Relaxed structures: P4/mmm Ba2Nb5O9(001) on 6H SiC(10-10)

5 cells of Ba2Nb5O9(001) on 2 of SiC(10-10), with [110] along [1-210]; the film is strained by +4.3% and +2.4% in the plane and −2.0% along its normal. The learned potential PET-MAD placed the film on the substrate, for up to three pairs of terminations. DFT then relaxed up to 6 Å on each side of the interface, with the rest of the substrate held and the rest of the film rigid, and the same atoms of each slab alone.

The strained slab of P4/mmm Ba2Nb5O9(001) alone (10 Ba, 25 Nb and 45 O atoms), relaxed in r2SCAN+rVV10:
80
Lattice="-6.1485 0 0 -3.0743 -15.0858 0 0 0 23.04" pbc="T T F"
O -6.134 -13.433 6.53
O -3.061 -13.432 6.53
O -6.134 -10.415 6.531
O -3.061 -10.415 6.53
O -6.135 -7.398 6.53
O -3.06 -7.397 6.531
O -6.134 -4.38 6.531
O -3.061 -4.381 6.53
O -6.135 -1.363 6.53
O -3.059 -1.363 6.53
Nb -7.671 -14.94 6.641
Nb -4.597 -11.922 6.642
Nb -7.672 -8.906 6.641
Nb -4.597 -5.888 6.642
Nb -1.523 -2.872 6.641
Nb -6.135 -13.433 8.549
Nb -3.059 -10.415 8.55
Nb -6.134 -7.398 8.55
Nb -3.059 -4.38 8.55
Nb -6.133 -1.363 8.549
O -4.597 -14.941 8.62
Nb -3.059 -13.433 8.55
O -7.671 -11.924 8.62
Nb -6.135 -10.414 8.551
O -4.597 -8.906 8.62
Nb -3.06 -7.398 8.55
O -1.523 -5.889 8.62
Nb -6.135 -4.38 8.55
O -4.597 -2.872 8.62
Nb -3.06 -1.363 8.55
Nb -7.673 -14.941 10.526
Nb -4.599 -11.924 10.526
Nb -7.673 -8.907 10.526
Nb -4.599 -5.89 10.526
Nb -1.524 -2.873 10.526
O -6.135 -13.433 10.679
O -3.06 -13.431 10.679
O -6.134 -10.415 10.68
O -3.061 -10.416 10.679
O -6.135 -7.398 10.679
O -3.06 -7.397 10.68
O -6.134 -4.38 10.68
O -3.061 -4.381 10.679
O -6.135 -1.364 10.679
O -3.06 -1.363 10.679
Ba -4.59 -14.937 12.471
Ba -7.665 -11.919 12.471
Ba -4.59 -8.902 12.471
Ba -1.516 -5.885 12.471
Ba -4.59 -2.868 12.471
O -7.68 -14.946 12.63
O -4.606 -11.929 12.63
O -7.68 -8.912 12.63
O -4.606 -5.894 12.63
O -1.532 -2.877 12.63
Nb -7.666 -14.938 14.59
O -6.137 -13.438 14.595
O -3.056 -13.427 14.595
Nb -4.592 -11.921 14.59
O -6.13 -10.41 14.595
O -3.063 -10.42 14.595
Nb -7.666 -8.904 14.59
O -6.137 -7.403 14.595
O -3.056 -7.393 14.595
Nb -4.592 -5.887 14.59
O -6.13 -4.375 14.595
O -3.063 -4.386 14.595
Nb -1.518 -2.869 14.59
O -6.137 -1.369 14.595
O -3.056 -1.358 14.595
Ba -4.58 -14.937 16.307
Ba -7.654 -11.92 16.307
Ba -4.58 -8.902 16.307
Ba -1.505 -5.885 16.307
Ba -4.579 -2.868 16.307
O -7.694 -14.951 16.52
O -4.62 -11.934 16.52
O -7.694 -8.917 16.52
O -4.62 -5.9 16.52
O -1.546 -2.883 16.52

The interface (10 Ba, 84 C, 25 Nb, 45 O and 84 Si atoms), relaxed in r2SCAN+rVV10:
248
Lattice="-6.1485 0 0 -3.0743 -15.0858 0 0 0 44.8" pbc="T T F"
C -7.684 -13.273 7.094
C -4.61 -13.273 7.094
Si -7.686 -14.983 7.165
Si -4.612 -14.983 7.165
Si -6.148 -12.534 7.736
Si -3.074 -12.534 7.736
C -6.148 -0.744 7.747
C -3.074 -0.744 7.747
Si -6.15 -2.596 7.845
Si -3.076 -2.596 7.845
C -6.151 -10.738 7.97
C -3.076 -10.738 7.97
Si -7.688 -9.983 8.583
Si -4.613 -9.983 8.583
C -4.612 -3.194 8.716
C -1.538 -3.194 8.716
C -7.689 -8.182 8.837
C -4.614 -8.182 8.837
Si -4.614 -5.052 8.857
Si -1.54 -5.052 8.857
Si -6.148 -15.056 9.629
Si -3.073 -15.056 9.629
C -6.147 -13.207 9.618
C -3.073 -13.207 9.618
Si -6.151 -7.586 9.555
Si -3.077 -7.586 9.555
C -6.151 -5.668 9.629
C -3.077 -5.668 9.629
Si -7.684 -12.552 10.474
Si -4.61 -12.552 10.474
C -7.685 -10.683 10.499
C -4.611 -10.683 10.499
Si -4.612 -2.52 10.515
Si -1.538 -2.52 10.515
C -4.611 -0.653 10.47
C -1.536 -0.653 10.47
Si -6.149 -10.056 11.358
Si -3.074 -10.056 11.358
C -6.149 -8.164 11.403
C -3.075 -8.164 11.403
Si -6.15 -5.039 11.422
Si -3.076 -5.039 11.422
C -6.149 -3.154 11.376
C -3.075 -3.154 11.376
Si -7.685 -15.067 12.273
Si -4.611 -15.067 12.273
C -7.685 -13.194 12.27
C -4.611 -13.194 12.27
Si -7.687 -7.566 12.263
Si -4.612 -7.566 12.263
C -4.613 -5.655 12.271
C -1.539 -5.655 12.271
Si -6.149 -12.566 13.155
Si -3.074 -12.566 13.155
C -6.148 -10.681 13.155
C -3.074 -10.681 13.155
Si -6.148 -2.512 13.155
Si -3.074 -2.512 13.155
C -6.148 -0.627 13.155
C -3.074 -0.627 13.155
Si -7.686 -10.055 14.043
Si -4.611 -10.055 14.043
C -7.686 -8.17 14.043
C -4.611 -8.17 14.043
Si -4.611 -5.024 14.043
Si -1.537 -5.024 14.043
C -4.611 -3.138 14.043
C -1.537 -3.138 14.043
Si -6.148 -15.082 14.93
Si -3.074 -15.082 14.93
C -6.149 -13.191 14.93
C -3.074 -13.191 14.93
Si -6.148 -7.539 14.93
Si -3.074 -7.539 14.93
C -6.148 -5.648 14.93
C -3.074 -5.648 14.93
Si -7.686 -12.566 15.818
Si -4.611 -12.566 15.818
C -7.686 -10.681 15.818
C -4.611 -10.681 15.818
Si -4.611 -2.512 15.818
Si -1.537 -2.512 15.818
C -4.611 -0.627 15.818
C -1.537 -0.627 15.818
Si -6.148 -10.055 16.705
Si -3.074 -10.055 16.705
C -6.148 -8.17 16.705
C -3.074 -8.17 16.705
Si -6.148 -5.024 16.705
Si -3.074 -5.024 16.705
C -6.148 -3.138 16.705
C -3.074 -3.138 16.705
Si -7.686 -15.082 17.593
Si -4.611 -15.082 17.593
C -7.686 -13.191 17.593
C -4.611 -13.191 17.593
Si -4.611 -7.539 17.593
Si -1.537 -7.539 17.593
C -4.611 -5.648 17.593
C -1.537 -5.648 17.593
Si -6.149 -12.566 18.48
Si -3.074 -12.566 18.48
C -6.148 -10.681 18.48
C -3.074 -10.681 18.48
Si -6.148 -2.512 18.48
Si -3.074 -2.512 18.48
C -6.148 -0.627 18.48
C -3.074 -0.627 18.48
Si -7.686 -10.055 19.368
Si -4.611 -10.055 19.368
C -7.686 -8.17 19.368
C -4.611 -8.17 19.368
Si -4.611 -5.024 19.368
Si -1.537 -5.024 19.368
C -4.611 -3.138 19.368
C -1.537 -3.138 19.368
C -3.075 -5.651 20.242
C -6.148 -5.649 20.241
C -6.146 -13.199 20.254
C -3.074 -13.201 20.256
Si -6.149 -7.527 20.252
Si -3.073 -7.524 20.266
Si -6.148 -0.022 20.277
Si -3.074 -0.019 20.272
Si -7.691 -12.573 21.113
Si -4.604 -12.573 21.116
C -7.69 -10.688 21.139
C -4.61 -10.689 21.137
C -4.611 -0.625 21.149
Si -4.611 -2.516 21.171
Si -1.539 -2.516 21.173
C -1.537 -0.623 21.152
Si -6.148 -10.066 22.01
Si -3.078 -10.055 22.024
C -6.148 -8.198 22.049
Si -6.145 -4.995 22.021
Si -3.079 -5.023 22.028
C -3.077 -3.146 22.04
C -3.073 -8.179 22.076
C -6.149 -3.115 22.051
C -7.694 -13.238 22.909
C -4.595 -13.236 22.918
Si -7.652 -7.51 22.923
Si -4.642 -7.519 22.935
C -4.628 -5.649 22.884
C -1.522 -5.648 22.871
Si -4.575 -0.052 22.994
Si -1.574 -0.052 23.002
Si -6.147 -12.559 23.521
C -6.148 -0.645 23.718
Si -3.064 -12.624 23.834
C -6.144 -10.761 23.813
C -3.078 -10.719 23.763
Si -3.072 -2.537 23.87
C -3.076 -0.635 23.85
Si -6.157 -2.511 23.952
Si -7.703 -10.156 24.64
Si -4.632 -4.969 24.709
Si -1.532 -4.984 24.682
Si -4.585 -10.21 24.774
C -4.665 -8.285 24.798
C -4.607 -3.122 24.769
C -1.557 -3.134 24.759
C -7.605 -8.286 24.856
Si -3.072 -7.471 25.052
C -3.081 -5.768 25.341
C -6.159 -5.653 25.472
Si -6.093 -7.399 25.73
Ba -3.367 -1.301 26.641
Ba -6.363 -3.642 27.306
Ba -3.346 -13.13 27.397
O -5.981 -7.665 27.442
Ba -6.289 -10.301 27.601
O -5.949 -13.087 27.795
O -5.989 -0.828 27.811
O -2.749 -9.911 27.852
O -2.828 -3.918 27.892
Ba -2.903 -6.934 27.96
O -7.22 -5.711 29.431
Nb -6.377 -13.176 29.617
O -7.607 -11.666 29.643
O -4.477 -11.458 29.602
Nb -3.189 -10.098 29.628
Nb -6.09 -7.176 29.627
O -4.383 -5.529 29.638
Nb -3.372 -3.875 29.624
Nb -0.283 -0.927 29.624
O -7.663 -14.505 29.722
O -4.551 -14.534 29.719
O -7.41 -8.518 29.719
O -4.392 -8.55 29.708
O -4.713 -2.59 29.685
O -1.557 -2.321 29.702
O -5.995 -13.038 31.545
O -5.962 -7.041 31.519
O -2.851 -4.044 31.51
O -2.869 -10.05 31.567
O -6.011 -0.961 31.552
Ba -3.095 -13.075 31.737
Ba -6.149 -10.108 31.748
Ba -6.215 -4.025 31.683
Ba -3.111 -0.983 31.745
Ba -3.025 -7.037 31.777
O -7.609 -14.581 33.513
O -4.536 -14.579 33.511
O -7.611 -11.562 33.511
O -4.535 -11.564 33.513
O -7.609 -8.547 33.513
O -4.536 -8.545 33.511
O -4.535 -5.529 33.513
O -1.462 -5.527 33.511
O -4.536 -2.51 33.511
O -1.461 -2.512 33.513
Nb -6.072 -13.071 33.667
Nb -2.997 -10.054 33.667
Nb -6.072 -7.037 33.667
Nb -2.997 -4.02 33.667
Nb -6.071 -1.002 33.667
Nb -7.609 -14.578 35.647
Nb -4.53 -14.583 35.645
O -2.998 -13.072 35.564
Nb -7.604 -11.566 35.645
Nb -4.535 -11.56 35.647
O -6.072 -10.054 35.564
Nb -7.609 -8.543 35.647
Nb -4.53 -8.549 35.645
O -2.998 -7.037 35.564
Nb -4.535 -5.526 35.647
Nb -1.456 -5.531 35.645
O -6.072 -4.02 35.564
Nb -4.53 -2.514 35.645
Nb -1.461 -2.509 35.647
O -2.998 -1.003 35.564
Nb -6.065 -13.063 37.538
Nb -2.991 -10.046 37.538
Nb -6.065 -7.029 37.538
Nb -2.991 -4.012 37.538
Nb -6.065 -0.995 37.538
O -7.614 -14.581 37.671
O -4.532 -14.577 37.67
O -7.606 -11.56 37.67
O -4.539 -11.564 37.671
O -7.614 -8.547 37.671
O -4.532 -8.543 37.67
O -4.539 -5.53 37.671
O -1.458 -5.526 37.67
O -4.532 -2.509 37.67
O -1.465 -2.513 37.671

The strained slab of P4/mmm Ba2Nb5O9(001) alone (10 Ba, 25 Nb and 45 O atoms), relaxed in r2SCAN+rVV10:
80
Lattice="-6.1485 0 0 -3.0743 -15.0858 0 0 0 23.04" pbc="T T F"
O -6.02 -12.991 6.533
O -3.083 -9.999 6.535
O -6.08 -6.96 6.532
O -2.994 -3.961 6.533
O -6.159 -0.939 6.534
Ba -3.029 -12.975 6.736
Ba -6.007 -9.973 6.733
Ba -2.986 -6.94 6.736
Ba -6.07 -3.935 6.736
Ba -2.931 -0.915 6.733
O -7.611 -14.505 8.417
O -7.604 -11.475 8.424
O -7.608 -8.48 8.427
O -4.541 -5.45 8.445
O -1.457 -5.446 8.447
O -4.523 -2.418 8.425
O -4.53 -14.492 8.462
Nb -6.069 -12.987 8.455
O -4.539 -11.489 8.471
Nb -2.974 -9.966 8.455
O -4.523 -8.45 8.45
Nb -6.059 -6.952 8.454
Nb -2.988 -3.932 8.455
O -1.462 -2.446 8.458
Nb -6.048 -0.916 8.453
O -6.092 -12.997 10.405
O -2.997 -9.975 10.404
O -6.083 -6.963 10.405
O -3.011 -3.943 10.406
O -6.07 -0.926 10.403
Ba -3 -12.99 10.599
Ba -6.063 -9.975 10.598
Ba -2.995 -6.956 10.599
Ba -6.071 -3.941 10.599
Ba -2.989 -0.923 10.599
O -7.611 -14.503 12.366
O -4.537 -14.501 12.365
O -7.612 -11.484 12.365
O -4.537 -11.486 12.366
O -7.611 -8.469 12.366
O -4.537 -8.467 12.365
O -4.536 -5.452 12.366
O -1.463 -5.45 12.365
O -4.538 -2.432 12.365
O -1.462 -2.434 12.366
Nb -6.073 -12.993 12.521
Nb -2.999 -9.976 12.521
Nb -6.073 -6.959 12.521
Nb -2.999 -3.942 12.521
Nb -6.073 -0.925 12.521
O -2.999 -12.994 14.418
O -6.073 -9.976 14.418
O -2.999 -6.959 14.418
O -6.073 -3.942 14.418
O -2.999 -0.925 14.418
Nb -7.611 -14.5 14.5
Nb -4.531 -14.505 14.498
Nb -7.605 -11.488 14.498
Nb -4.536 -11.482 14.5
Nb -7.611 -8.465 14.5
Nb -4.531 -8.471 14.498
Nb -1.457 -5.454 14.498
Nb -4.536 -5.448 14.5
Nb -4.531 -2.436 14.498
Nb -1.462 -2.431 14.5
Nb -6.066 -12.985 16.391
Nb -2.992 -9.968 16.391
Nb -6.066 -6.951 16.391
Nb -2.992 -3.934 16.391
Nb -6.066 -0.917 16.391
O -7.615 -14.503 16.524
O -4.533 -14.499 16.524
O -7.608 -11.482 16.524
O -4.541 -11.486 16.524
O -7.615 -8.469 16.524
O -4.533 -8.465 16.524
O -4.541 -5.452 16.524
O -1.459 -5.448 16.524
O -4.533 -2.431 16.524
O -1.466 -2.435 16.524
